Relaxed point defects in AuAgSc2O4 (R-3m)

Each is one defect in a periodic cell, named by the atoms that it adds and removes. Nearby atoms may have rearranged, and its site needn't be the most stable one. Unless it was free, the lattice is the bulk crystal's, which may come from another functional.

Ag in place of one O atom (Ag10Au9O35Sc18, charge +3), loosely relaxed in r2SCAN+rVV10:
72
Lattice="4.8065 8.3251 0 -4.8065 8.3251 0 0 3.7 12.273" pbc="T T T"
Au -3.043 5.443 0.024
Au 2.981 5.395 0.021
Au 1.719 8.333 0.025
Au -1.731 8.399 0.047
Ag 0.088 1.106 0.908
O -0.006 5.552 2.03
O 0.007 11.119 2.026
O -1.629 13.83 2.046
O 1.621 13.85 2.045
O -1.689 8.367 2.08
O 1.691 8.351 2.062
O -3.173 11.036 2.073
O 3.204 11.033 2.057
Sc 0.011 9.239 2.928
Sc 1.613 12.018 3.041
Sc 0.006 3.718 3.059
Sc -1.594 6.474 3.069
Sc 1.596 6.474 3.058
Sc -1.595 12.02 3.069
Sc -0.002 14.663 3.094
Sc 3.066 9.314 3.317
Sc -3.047 9.318 3.361
O -3.282 7.398 4.023
O 0.003 7.427 4.033
O 3.283 7.4 4.014
O 0.003 1.813 4.056
O -1.594 4.617 4.058
O 1.6 4.62 4.068
O -1.481 10.205 4.143
O 1.513 10.204 4.126
O 0.014 12.943 4.089
Ag -1.608 4.654 6.125
Ag 1.604 4.652 6.135
Ag -0.004 7.422 6.107
Ag -1.557 15.727 6.118
Ag 1.552 15.723 6.127
Ag -1.53 10.229 6.203
Ag 1.548 10.213 6.188
Ag 0.01 12.957 6.18
Ag 0.004 18.489 6.155
O -0.01 7.442 8.167
O -1.589 10.238 8.243
O 1.569 10.234 8.23
O -3.195 13.001 8.188
O -0.004 12.959 8.241
O 3.187 13.005 8.177
O -1.593 15.759 8.181
O 1.589 15.761 8.19
O -0.001 18.514 8.216
Sc -0.001 5.603 9.203
Sc -1.602 8.364 9.184
Sc 1.593 8.359 9.168
Sc -3.207 11.16 9.197
Sc 3.197 11.159 9.165
Sc -1.603 13.912 9.212
Sc 1.6 13.911 9.212
Sc -0.003 16.672 9.224
Sc -0.005 11.144 9.328
O -0.009 3.799 10.179
O -1.611 6.53 10.245
O 1.617 6.537 10.243
O 0.004 14.834 10.25
O -3.181 9.267 10.268
O -0.003 9.257 10.259
O 3.165 9.259 10.259
O -1.645 12.081 10.3
O 1.644 12.068 10.279
Au -0.095 19.273 11.939
Au -0.032 9.262 12.271
Au 0.032 14.803 12.266
Au -3.001 14.913 12.261
Au 3.073 14.88 12.262

Ag in place of one O atom (Ag10Au9O35Sc18, charge -1), loosely relaxed in r2SCAN+rVV10:
72
Lattice="4.8065 8.3251 0 -4.8065 8.3251 0 0 3.7 12.273" pbc="T T T"
Au -0.019 11.191 0.035
Au 1.542 13.921 0.047
Au 3.219 5.604 0.066
O 1.466 8.349 1.913
O 3.227 11.295 1.93
O -0.016 5.626 2.017
O -1.637 8.432 2.015
O -3.242 11.189 2.03
O 0.083 16.722 1.951
O -0.056 11.271 2.089
O -1.558 13.917 2.117
O 1.489 13.937 2.105
Sc 3.15 9.329 2.683
Sc -1.628 6.568 2.973
Sc 1.574 6.566 3.039
Sc -0.028 9.345 3.038
Sc -1.714 12.072 3.008
Sc 1.659 12.051 3.016
Sc -0.031 3.788 3.093
Sc -3.234 9.343 3.078
Sc -0.043 15.006 3.077
O 3.14 7.616 3.831
O 1.658 10.192 3.811
O -0.078 1.911 3.986
O -1.61 4.737 4.024
O -3.187 7.514 4.044
O -0.044 7.481 4.043
O -1.646 10.251 4.045
O 1.55 4.708 4.05
Ag -0.05 13.037 5.303
Ag 2.303 8.859 5.588
Ag -1.638 4.715 6.09
Ag -0.073 7.432 6.13
Ag -3.208 7.49 6.122
Ag 4.759 10.193 6.095
Ag -1.616 10.259 6.126
Ag -3.139 13.004 6.129
Ag 1.151 11.063 6.377
Ag -1.132 15.084 6.369
O -0.029 7.434 8.202
O -1.643 10.195 8.197
O -3.216 12.968 8.198
O -0.064 12.975 8.186
O 3.184 12.967 8.15
O 1.55 15.783 8.196
O -0.019 18.501 8.193
O 1.572 10.156 8.314
O -1.637 15.768 8.367
Sc 1.539 13.886 9.112
Sc -0.029 5.575 9.165
Sc -1.635 8.349 9.206
Sc -3.239 11.116 9.197
Sc -0.034 11.144 9.216
Sc 3.173 11.107 9.186
Sc 1.578 8.35 9.281
Sc -1.611 13.888 9.255
Sc -0.038 16.677 9.288
O -0.036 3.728 10.188
O -1.646 6.477 10.168
O -0.073 9.274 10.249
O -1.651 12.027 10.245
O 1.597 12.083 10.176
O 1.531 6.459 10.256
O -3.219 9.286 10.272
O 3.189 9.315 10.308
O 0.025 14.804 10.273
Au 0.011 3.75 12.201
Au -1.625 6.566 12.18
Au 1.532 12.062 12.18
Au 1.556 6.522 12.269
Au -0.053 9.303 12.266
Au -1.648 12.076 12.266

Ag in place of one O atom (Ag10Au9O35Sc18, charge -3), loosely relaxed in r2SCAN+rVV10:
72
Lattice="4.8065 8.3251 0 -4.8065 8.3251 0 0 3.7 12.273" pbc="T T T"
Au -1.605 13.785 0.014
Au 1.645 13.79 0.017
Au 0.018 11.029 0.13
O 0.064 16.655 1.821
O 0.049 5.37 2.011
O 1.568 8.149 1.973
O -1.532 8.192 1.992
O -3.199 10.936 2.016
O 3.241 10.984 2.007
O 1.616 13.533 2.028
O -1.575 13.568 2.029
O 0.04 11.015 2.174
Sc 0.029 14.784 2.61
Sc 3.23 9.079 2.909
Sc -1.595 6.282 3.011
Sc -3.186 9.062 3.029
Sc 0.037 9.069 3.048
Sc 0.023 3.547 3.128
Sc 1.649 6.285 3.076
Sc -1.681 11.798 3.05
Sc 1.732 11.791 3.132
O -3.273 7.188 3.723
O 3.346 7.236 3.719
O 0.005 1.658 4.015
O 0.014 7.217 3.995
O 1.7 9.907 4.014
O -1.609 9.963 4.03
O 1.601 4.434 4.062
O -1.529 4.468 4.059
Ag -0.146 12.798 5.295
Ag 2.468 8.145 5.811
Ag -2.697 7.93 5.997
Ag -0.103 7.213 6.125
Ag -1.464 10.33 6.083
Ag 1.439 10.774 6.14
Ag 2.385 13.546 6.093
Ag -2.636 13.704 6.103
Ag -0.023 18.14 6.126
Ag -0.18 15.072 6.594
O 0.005 7.443 8.224
O -1.561 10.204 8.159
O 1.597 10.171 8.207
O -3.177 12.974 8.169
O 3.197 12.97 8.164
O 0.009 18.442 8.208
O -0.006 12.983 8.259
O -1.536 15.774 8.444
O 1.542 15.78 8.459
Sc 0.006 5.558 9.097
Sc -3.194 11.131 9.082
Sc 3.21 11.126 9.096
Sc -1.604 8.341 9.219
Sc 1.622 8.341 9.222
Sc 0.016 11.149 9.196
Sc 1.609 13.888 9.214
Sc -1.595 13.883 9.254
Sc 0.012 16.671 9.456
O 0.016 3.705 10.104
O -1.54 6.467 10.235
O 1.551 6.465 10.243
O 0 9.284 10.245
O -1.625 11.999 10.226
O 1.649 12.022 10.215
O -3.136 9.391 10.289
O 3.159 9.374 10.294
O 0.007 14.74 10.387
Au -4.762 12.017 12.095
Au -1.567 6.424 12.25
Au -1.572 11.945 12.244
Au 1.611 11.941 12.225
Au 0.028 9.18 12.262
Au -3.214 14.729 12.256

Ag in place of one O atom (Ag10Au9O35Sc18, charge -2, atomic moments summing to 0.7 μB), loosely relaxed in r2SCAN+rVV10:
72
Lattice="4.8065 8.3251 0 -4.8065 8.3251 0 0 3.7 12.273" pbc="T T T"
Au -1.589 13.804 0.011
Au 1.634 13.804 0.012
Au 0.027 11.048 0.11
O 0.084 16.615 1.848
O 0.049 5.389 2.008
O -1.534 8.207 1.995
O 1.561 8.165 1.966
O -3.207 10.957 2.015
O 3.264 11.011 1.998
O -1.551 13.615 2.035
O 1.612 13.598 2.039
O 0.04 11.028 2.153
Sc 0.036 14.79 2.733
Sc 3.229 9.095 2.881
Sc -1.582 6.311 2.992
Sc 1.649 6.309 3.048
Sc -3.179 9.09 3.023
Sc 0.039 9.095 3.05
Sc -1.675 11.819 3.012
Sc 0.031 3.571 3.137
Sc 1.734 11.813 3.093
O -3.226 7.232 3.825
O 3.313 7.27 3.757
O 0.007 1.674 4.009
O 0.016 7.241 4.023
O 1.71 9.939 3.989
O -1.608 9.988 4.035
O -1.538 4.499 4.054
O 1.623 4.468 4.056
Ag -0.123 12.751 5.287
Ag 2.546 8.103 5.824
Ag -2.738 7.827 6.018
Ag -0.056 7.276 6.118
Ag -1.502 10.271 6.087
Ag 1.415 10.655 6.124
Ag 2.462 13.375 6.092
Ag -2.655 13.619 6.105
Ag -0.01 18.174 6.113
Ag -0.213 14.96 6.687
O -0.004 7.438 8.193
O -1.577 10.196 8.154
O 1.59 10.172 8.206
O -3.173 12.978 8.179
O 3.184 12.978 8.155
O 0.007 18.447 8.194
O -0.014 12.986 8.269
O -1.563 15.76 8.435
O 1.548 15.767 8.359
Sc 0.002 5.557 9.102
Sc -3.204 11.13 9.101
Sc 3.206 11.122 9.099
Sc -1.609 8.34 9.212
Sc 1.615 8.342 9.227
Sc 0.009 11.144 9.195
Sc 1.605 13.884 9.23
Sc -1.605 13.883 9.296
Sc 0.002 16.672 9.411
O 0.003 3.708 10.113
O -1.555 6.477 10.222
O 1.53 6.471 10.246
O -0.012 9.276 10.234
O -1.63 11.988 10.231
O 1.645 12.018 10.209
O -3.151 9.353 10.27
O 3.168 9.363 10.28
O 0.025 14.768 10.366
Au -4.767 12.006 12.112
Au -1.562 6.441 12.24
Au -1.582 11.949 12.248
Au 1.604 11.947 12.221
Au 0.019 9.188 12.257
Au -3.228 14.739 12.257

Ag in place of one O atom (Ag10Au9O35Sc18, charge -4, atomic moments summing to 0.6 μB), loosely relaxed in r2SCAN+rVV10:
72
Lattice="4.8065 8.3251 0 -4.8065 8.3251 0 0 3.7 12.273" pbc="T T T"
Au 1.645 13.78 0.024
Au 0.025 11.026 0.129
O 0.063 16.609 1.838
O 0.058 5.372 1.998
O 1.557 8.123 1.954
O -1.548 8.189 1.979
O -3.214 10.915 2.004
O 3.203 10.995 2.019
O 1.611 13.516 2.034
O -1.615 13.591 2.001
O 0.056 11.004 2.161
Sc 0.016 14.717 2.681
Sc 3.215 9.073 2.879
Sc -1.6 6.274 2.988
Sc -3.195 9.051 3.042
Sc 0.031 9.065 3.032
Sc -1.665 11.807 3.012
Sc 0.014 3.545 3.101
Sc 1.641 6.282 3.109
Sc 1.707 11.794 3.236
O -3.256 7.18 3.742
O 3.322 7.25 3.738
O -0.01 1.656 3.993
O -0.007 7.22 3.989
O 1.685 9.856 4
O -1.604 9.974 4.017
O 1.595 4.415 4.051
O -1.499 4.495 4.054
Ag -0.142 12.824 5.176
Ag 2.438 8.181 5.818
Ag -2.698 7.972 6.005
Ag -0.111 7.189 6.125
Ag -1.397 10.348 6.076
Ag 2.343 13.569 6.1
Ag -2.634 13.727 6.088
Ag -0.038 18.134 6.116
Ag 1.487 10.901 6.159
Ag -0.186 15.074 6.575
O 0.01 7.436 8.235
O -1.555 10.206 8.164
O 1.603 10.152 8.226
O -3.171 12.971 8.177
O 3.214 12.986 8.183
O 0.021 18.445 8.212
O -0.002 12.994 8.301
O -1.528 15.773 8.447
O 1.549 15.777 8.467
Sc 0.015 5.554 9.115
Sc -3.186 11.131 9.086
Sc 3.216 11.127 9.08
Sc -1.597 8.34 9.215
Sc 1.63 8.339 9.22
Sc 0.028 11.148 9.187
Sc 1.618 13.889 9.223
Sc -1.587 13.883 9.259
Sc 0.019 16.671 9.454
O 0.021 3.698 10.117
O 1.558 6.467 10.247
O 0.001 9.283 10.243
O -1.619 11.994 10.228
O 1.662 12.019 10.211
O -1.531 6.473 10.25
O -3.129 9.389 10.289
O 3.172 9.38 10.278
O 0.012 14.749 10.391
Au -4.763 11.999 12.11
Au -1.579 11.939 12.24
Au 1.607 11.926 12.218
Au 0.028 9.177 12.257
Au -3.217 14.717 12.255
Au 3.232 14.749 12.266
Au -1.616 17.493 12.269

Ag in place of one Sc atom (Ag10Au9O36Sc17, charge -2), relaxed in r2SCAN+rVV10:
72
Lattice="4.8065 8.3251 0 -4.8065 8.3251 0 0 3.7 12.273" pbc="T T T"
Au -1.602 2.777 0.007
Au -3.142 5.58 0.039
Au 3.146 5.573 0.038
Au -3.196 11.11 0.009
Au -0.001 11.037 0.054
O -0.001 5.545 2.044
O -1.589 8.314 2.034
O 1.588 8.315 2.031
O -0.002 16.636 2.027
O -3.194 11.116 2.053
O -0.004 11.115 2.093
O 3.194 11.113 2.052
O -1.595 13.851 2.078
O 1.597 13.857 2.079
Sc -0.001 3.701 3.05
Sc 1.602 6.471 3.045
Sc -3.202 9.245 3.004
Sc 0.001 9.245 3.049
Sc 3.201 9.245 3.007
Sc -0.001 14.797 3.047
Sc -1.6 6.472 3.051
Sc -1.602 12.025 3.091
Sc 1.603 12.024 3.081
O 0.002 1.83 4.022
O -3.208 7.414 4.04
O 3.208 7.412 4.04
O -1.592 4.626 4.087
O 1.591 4.628 4.087
O 0.004 7.397 4.074
O -1.612 10.155 4.065
O 1.613 10.157 4.063
O 0.004 12.958 4.096
Ag 0.006 1.91 6.072
Ag -3.142 7.375 6.09
Ag 3.138 7.366 6.091
Ag -1.601 10.164 6.127
Ag 1.605 10.168 6.126
Ag -1.589 4.631 6.164
Ag 1.591 4.633 6.163
Ag 0.003 7.391 6.154
Ag 0.006 12.951 6.154
O -1.826 15.59 8.085
O 1.835 15.586 8.082
O 0.001 18.762 8.065
O 0.001 7.391 8.209
O -1.586 10.178 8.17
O 1.587 10.178 8.169
O -0.001 12.934 8.189
O -3.208 12.952 8.213
O 3.21 12.953 8.214
Sc 0.002 5.549 9.208
Sc -1.627 8.321 9.21
Sc 1.63 8.32 9.21
Sc -3.217 11.073 9.201
Sc 3.223 11.07 9.2
Sc -1.59 13.896 9.221
Sc 1.591 13.898 9.217
Ag -0.001 16.647 9.229
Sc 0.004 11.097 9.256
O 0.002 3.699 10.244
O 0.002 9.244 10.226
O -1.606 12.021 10.224
O 1.613 12.022 10.22
O -1.594 6.472 10.259
O 1.601 6.475 10.26
O -2.99 9.372 10.326
O 2.984 9.379 10.328
O 0.003 14.545 10.341
Au 1.6 12.024 12.248
Au -0.003 9.248 12.259
Au -1.599 12.021 12.254
Au 4.802 12.02 12.261

Ag in place of one Sc atom (Ag10Au9O36Sc17, charge -1, atomic moments summing to 0.9 μB), relaxed in r2SCAN+rVV10:
72
Lattice="4.8065 8.3251 0 -4.8065 8.3251 0 0 3.7 12.273" pbc="T T T"
Au -1.605 2.783 0.008
Au 1.606 2.787 0.007
Au -3.184 5.56 0.01
Au 3.192 5.555 0.005
Au -0.009 11.02 0.073
O -0.005 5.548 2.041
O -1.592 8.311 2.035
O 1.586 8.315 2.033
O -3.195 11.113 2.046
O 3.187 11.111 2.046
O -0.004 16.633 2.023
O -0.007 11.115 2.1
O -1.605 13.859 2.051
O 1.6 13.861 2.055
Sc -0.004 3.699 3.039
Sc 1.598 6.472 3.048
Sc -3.204 9.243 3.006
Sc 3.197 9.243 3.011
Sc -0.003 14.796 3.043
Sc -1.604 6.47 3.056
Sc -0.003 9.248 3.057
Sc -1.605 12.026 3.087
Sc 1.6 12.026 3.082
O 0 1.831 4.012
O -1.594 4.625 4.087
O 1.589 4.628 4.084
O -3.21 7.407 4.056
O 0 7.398 4.078
O 3.205 7.405 4.054
O -1.618 10.158 4.071
O 1.613 10.159 4.071
O -0.001 12.962 4.097
Ag 0.006 1.932 6.048
Ag -3.187 7.387 6.115
Ag 0.001 7.4 6.148
Ag 3.184 7.381 6.112
Ag -1.608 10.16 6.132
Ag 1.609 10.163 6.132
Ag -1.6 4.644 6.158
Ag 1.602 4.646 6.155
Ag 0.005 12.955 6.159
O 0.004 18.801 8.041
O 1.705 15.648 8.148
O -1.703 15.65 8.144
O 0.002 7.403 8.204
O -1.594 10.164 8.183
O 1.598 10.166 8.184
O 0.004 12.938 8.203
O -3.191 12.978 8.21
O 3.198 12.983 8.212
Sc 0.006 5.555 9.211
Sc -1.616 8.321 9.222
Sc 1.625 8.32 9.221
Sc -3.221 11.097 9.178
Sc 0.003 11.095 9.23
Sc 3.231 11.098 9.174
Ag 0.007 16.647 9.17
Sc -1.583 13.876 9.262
Sc 1.59 13.876 9.272
O 0.005 3.706 10.234
O 0.007 9.243 10.232
O -1.613 11.992 10.229
O 1.623 11.988 10.228
O -1.59 6.483 10.254
O 1.602 6.484 10.253
O -3.132 9.305 10.271
O 3.151 9.302 10.265
O 0.002 14.528 10.364
Au 0.002 9.247 12.267
Au -4.803 12.024 12.258
Au -1.605 11.992 12.261
Au 1.613 11.998 12.259

Sc in place of one O atom (Ag9Au9O35Sc19, charge +1), loosely relaxed in r2SCAN+rVV10:
72
Lattice="4.8065 8.3251 0 -4.8065 8.3251 0 0 3.7 12.273" pbc="T T T"
Au -0.006 5.607 0.026
Au -3.235 5.671 0.045
Sc 3.452 6.002 0.021
Au -1.563 8.425 0.035
Au -2.586 12.139 0.184
Au 0.109 16.467 1.17
O 1.619 8.321 2.02
O 0.092 11.094 2.02
O 3.213 11.104 2.01
O 0.029 5.572 2.055
O -1.581 8.368 2.077
O 1.59 13.889 2.076
O -1.488 14.037 2.068
O -3.212 10.98 2.204
Sc -1.596 12.05 2.878
Sc 0.053 3.68 3.024
Sc -1.566 6.484 3.033
Sc 1.635 6.49 3.109
Sc 0.039 9.267 3.058
Sc 3.179 9.29 3.076
Sc 1.647 12.03 3.061
Sc -3.078 9.317 3.278
Sc 0.031 14.724 3.331
O -1.56 4.631 4.048
O 1.658 4.642 4.027
O -0.034 1.797 4.075
O -3.157 7.396 4.127
O 0.03 7.421 4.075
O 3.238 7.466 4.112
O -1.482 10.236 4.118
O 1.643 10.176 4.087
O 0.007 12.869 4.107
Ag -1.617 4.687 6.088
Ag 0.025 7.524 6.13
Ag -4.787 10.198 6.13
Ag -3.129 12.981 6.079
Ag -3.163 7.471 6.188
Ag 3.231 7.52 6.182
Ag 1.623 10.219 6.165
Ag -1.528 10.269 6.182
Ag 0.028 12.946 6.171
O -3.131 13.021 8.121
O 3.142 13.094 8.122
O 0.017 7.6 8.179
O -1.589 10.299 8.239
O 1.613 10.267 8.229
O 0.037 13.058 8.221
O -1.57 15.888 8.239
O 1.628 15.856 8.237
O 0.062 18.599 8.175
Sc 0.02 5.655 9.005
Sc 3.26 11.252 9.127
Sc -1.57 8.452 9.237
Sc 0.023 11.213 9.229
Sc -1.588 14.001 9.188
Sc 0.031 16.786 9.211
Sc 1.64 8.444 9.342
Sc -3.202 11.245 9.265
Sc 1.621 14 9.261
O -0.009 3.847 10.126
O 1.575 6.527 10.067
O -1.553 6.578 10.215
O 0.024 14.93 10.238
O -3.191 9.385 10.303
O 0.003 9.381 10.277
O 3.312 9.495 10.295
O 1.66 12.124 10.261
O -1.568 12.163 10.275
Au 0.843 5.339 11.808
Au 3.169 14.846 12.244
Au 1.686 12.044 12.271
Au 0.099 14.891 12.261

Sc in place of one O atom (Ag9Au9O35Sc19, charge +3), loosely relaxed in r2SCAN+rVV10:
72
Lattice="4.8065 8.3251 0 -4.8065 8.3251 0 0 3.7 12.273" pbc="T T T"
Au -3.171 11.095 0
Au 0.034 11.098 0.013
Au -1.547 13.842 0.006
Au 1.618 13.839 0.013
O -0.015 5.457 2.021
O -1.544 8.287 2.037
O 1.68 8.388 2.017
O 3.328 11.03 2.053
O -3.186 11.124 2.068
O 0.033 11.135 2.095
O -1.505 13.817 2.091
O 1.598 13.829 2.092
O -0.012 16.631 2.06
Sc 1.583 6.489 2.707
Sc 1.751 11.94 2.918
Sc -3.154 9.221 2.996
Sc -1.602 11.946 3.001
Sc 0.071 14.843 2.976
Sc 0.04 3.674 3.12
Sc -1.566 6.458 3.075
Sc 0.03 9.229 3.062
Sc 3.245 9.229 3.131
O 0.107 7.344 4.029
O 0.073 1.809 4.112
O -1.579 4.585 4.081
O -3.173 7.396 4.056
O -1.582 10.144 4.058
O 1.644 10.179 4.076
O 1.7 4.754 4.221
O 3.157 7.255 4.216
Sc -2.096 14.174 5.559
Ag 0.174 12.843 5.729
Ag 0.025 7.374 6.102
Ag -1.573 10.217 6.12
Ag 1.394 10.389 6.118
Ag 2.918 13.008 6.127
Ag 1.582 15.67 6.119
Ag -4.496 9.988 6.151
Ag 0.703 4.263 6.284
Ag 3.036 8.373 6.296
O 1.623 10.148 8.148
O 0.015 12.933 8.082
O -3.164 12.957 8.143
O -1.594 15.662 8.134
O 0.023 7.374 8.152
O -1.608 10.162 8.165
O 3.227 12.929 8.158
O 1.602 15.714 8.166
O 0.032 18.467 8.176
Sc 0.02 5.543 9.247
Sc -1.592 8.309 9.193
Sc 1.61 8.294 9.244
Sc 0.012 11.098 9.159
Sc 3.22 11.079 9.212
Sc -1.56 13.839 9.194
Sc 1.6 13.848 9.17
Sc 0.02 16.614 9.246
Sc -3.174 11.086 9.25
O 0.012 3.681 10.223
O -1.597 6.461 10.217
O 1.632 6.45 10.233
O -3.183 9.228 10.244
O 0.013 9.24 10.204
O 3.216 9.232 10.229
O -1.567 12.009 10.22
O 1.615 12.003 10.196
O 0.021 14.765 10.237
Au 0 9.203 12.236
Au 1.647 12.038 12.231
Au -1.553 6.442 12.253
Au -4.792 11.998 12.265
Au -1.558 12.003 12.259

Sc in place of one O atom (Ag9Au9O35Sc19, charge -1), loosely relaxed in r2SCAN+rVV10:
72
Lattice="4.8065 8.3251 0 -4.8065 8.3251 0 0 3.7 12.273" pbc="T T T"
Au 3.113 5.504 0.005
Au 1.533 8.304 0.025
Au -0.037 11.078 0.042
Au 3.215 11.057 0.013
Au 1.595 13.897 0.049
Au 4.41 8.091 0.483
Sc -3.294 9.206 1.821
O -3.145 11.264 1.811
O -1.446 8.294 1.858
O -0.095 5.544 2.01
O 1.466 8.291 2.049
O 3.035 11.106 2.029
O -1.738 13.784 2.03
O -0.096 11.064 2.085
O 1.544 13.76 2.061
Sc -0.079 3.664 2.928
Sc -0.109 14.724 2.898
Sc -1.699 6.463 3.047
Sc 3.078 9.227 2.967
Sc 1.52 6.441 3.078
Sc -0.083 9.221 3.085
Sc -1.692 11.988 3.087
Sc 1.526 11.997 3.113
O 0.185 1.593 3.303
O -3.382 7.719 3.316
O 3.195 7.394 3.906
O -1.633 4.589 4.005
O 1.485 4.56 4.03
O -0.111 12.952 4.038
O -0.088 7.369 4.053
O -1.765 10.1 4.126
O 1.533 10.111 4.055
Sc -3.474 9.124 4.718
Ag -0.991 16.051 6.047
Ag 1.449 4.413 6.109
Ag -0.221 7.383 6.127
Ag 1.644 10.145 6.122
Ag 3.197 12.936 6.139
Ag 0.012 13.026 6.109
Ag -1.319 10.328 6.212
Ag 4.428 10.476 6.283
Ag 1.743 15.291 6.263
O -0.021 7.408 8.18
O -1.588 10.176 8.247
O 1.641 10.218 8.181
O -3.196 12.917 8.163
O 0.084 12.961 8.172
O -1.53 15.77 8.164
O 3.18 12.946 8.251
O 1.61 15.732 8.445
O 0.018 18.488 8.443
Sc -1.571 13.902 9.05
Sc 1.632 8.329 9.075
Sc 0.015 5.512 9.21
Sc 0.033 11.104 9.185
Sc -1.579 8.328 9.275
Sc -3.23 11.127 9.331
Sc 3.264 11.125 9.344
Sc 1.624 13.898 9.335
Sc 0.022 16.655 9.341
O 1.649 6.486 10.092
O -1.545 12.089 10.148
O 0.071 9.256 10.222
O 0.012 3.762 10.301
O -1.511 6.459 10.281
O 3.129 9.226 10.27
O -3.13 9.29 10.328
O 1.589 12.011 10.289
O -0.06 14.743 10.29
Au 1.645 6.629 12.075
Au -1.432 12.007 12.126
Au -0.035 9.243 12.25

Sc in place of one O atom (Ag9Au9O35Sc19, charge -3), loosely relaxed in r2SCAN+rVV10:
72
Lattice="4.8065 8.3251 0 -4.8065 8.3251 0 0 3.7 12.273" pbc="T T T"
Au 1.572 8.315 0.01
Au 3.22 11.071 0.001
Au -0.035 11.071 0.052
Au 1.594 13.878 0.064
Au 4.542 8.146 0.511
O -1.331 8.189 1.849
O -3.154 11.359 1.795
O -0.05 5.521 2.02
O 1.529 8.323 2.019
Sc -3.101 9.286 1.969
O 3.147 11.153 2.019
O -1.622 13.787 2.003
O 0.01 11.078 2.093
O 1.654 13.784 2.072
Sc 3.178 9.241 2.878
Sc -0.005 14.757 2.873
Sc 0.019 3.675 3.032
Sc 1.591 6.447 3.026
Sc -1.6 6.481 3.112
Sc -0.017 9.205 3.148
Sc -1.625 12.002 3.114
Sc 1.61 12.004 3.101
O 0.226 1.604 3.397
O -3.308 7.71 3.413
O -1.913 9.99 3.6
O 3.277 7.418 3.869
O -1.576 4.594 4.038
O 1.59 4.638 4.005
O 0.057 7.34 4.034
O 1.67 10.111 4.014
O -0.017 13.002 4.015
Sc -3.3 9.197 4.802
Ag -1.169 15.953 6.019
Ag -0.754 7.831 6.098
Ag 1.558 10.106 6.104
Ag -3.328 12.184 6.105
Ag -0.047 12.992 6.09
Ag -1.566 4.633 6.154
Ag -1.17 10.504 6.214
Ag 4.296 10.354 6.277
Ag 1.557 15.189 6.27
O -1.578 15.769 8.14
O -0.054 7.391 8.191
O 1.592 10.219 8.183
O -3.248 12.932 8.187
O 0.028 12.962 8.162
O 3.127 12.942 8.26
O -1.677 10.175 8.412
O 1.532 15.727 8.455
O -0.038 18.481 8.463
Sc -1.637 13.893 9.037
Sc 1.562 8.321 9.052
Sc -0.024 5.518 9.182
Sc -1.623 8.327 9.247
Sc -0.041 11.087 9.197
Sc -3.271 11.129 9.344
Sc 1.568 13.895 9.334
Sc 3.215 11.124 9.352
Sc -0.037 16.655 9.359
O 1.612 6.489 10.095
O 0.043 9.237 10.236
O -1.593 12.133 10.171
O -0.052 3.77 10.326
O -1.575 6.448 10.274
O 3.062 9.219 10.262
O 1.531 12.009 10.279
O -0.121 14.736 10.297
O -3.223 9.259 10.353
Au 1.618 6.635 12.077
Au -1.427 11.971 12.136
Au -0.033 9.225 12.263
Au 3.136 9.221 12.264

Sc in place of one O atom (Ag9Au9O35Sc19, charge -2, atomic moments summing to 0.7 μB), loosely relaxed in r2SCAN+rVV10:
72
Lattice="4.8065 8.3251 0 -4.8065 8.3251 0 0 3.7 12.273" pbc="T T T"
Au 1.565 8.298 0.009
Au -0.034 11.065 0.045
Au 1.581 13.872 0.073
Au 4.526 8.151 0.508
O -1.35 8.19 1.848
O -3.176 11.34 1.785
O -0.049 5.537 2.021
O 1.509 8.294 2.027
Sc -3.115 9.275 1.977
O 3.124 11.144 2.012
O -1.667 13.79 2.013
O 0.005 11.069 2.092
O 1.639 13.777 2.081
Sc 3.167 9.229 2.859
Sc -0.029 14.75 2.869
Sc -0.009 3.673 2.963
Sc 1.576 6.449 3.065
Sc -1.614 6.474 3.086
Sc -0.024 9.201 3.146
Sc -1.634 11.989 3.086
Sc 1.594 11.997 3.113
O -3.323 7.707 3.425
O 0.191 1.631 3.485
O -1.924 9.987 3.604
O 3.263 7.421 3.882
O 1.553 4.581 4.022
O 1.674 10.1 4.017
O -0.039 12.995 4.005
O -1.569 4.584 4.051
O 0.01 7.34 4.058
Sc -3.286 9.173 4.805
Ag -1.137 15.983 6.023
Ag -1.607 4.658 6.137
Ag -0.676 7.848 6.123
Ag 1.566 10.11 6.1
Ag -3.234 12.509 6.107
Ag -0.039 13.003 6.084
Ag -1.201 10.534 6.228
Ag 4.354 10.451 6.299
Ag 1.572 15.216 6.296
O -1.571 15.761 8.134
O -0.062 7.39 8.196
O 1.608 10.207 8.175
O -3.244 12.895 8.177
O 3.143 12.929 8.224
O 0.039 12.954 8.156
O -1.672 10.157 8.418
O -0.014 18.476 8.414
O 1.56 15.722 8.457
Sc -1.621 13.886 9.037
Sc 1.573 8.312 9.053
Sc -0.024 5.509 9.181
Sc -0.028 11.079 9.189
Sc -1.614 8.321 9.29
Sc 3.22 11.109 9.345
Sc 1.574 13.882 9.324
Sc -0.025 16.641 9.34
Sc -3.255 11.108 9.365
O 1.619 6.47 10.08
O 0.064 9.234 10.239
O -1.583 12.127 10.166
O -0.048 3.755 10.31
O -1.567 6.419 10.271
O 3.09 9.213 10.256
O 1.549 12.002 10.273
O -0.11 14.73 10.287
O -3.238 9.249 10.361
Au 1.611 6.618 12.063
Au -1.437 11.973 12.133
Au -0.021 9.232 12.263
Au 3.127 9.216 12.266
Au 3.212 14.755 12.268
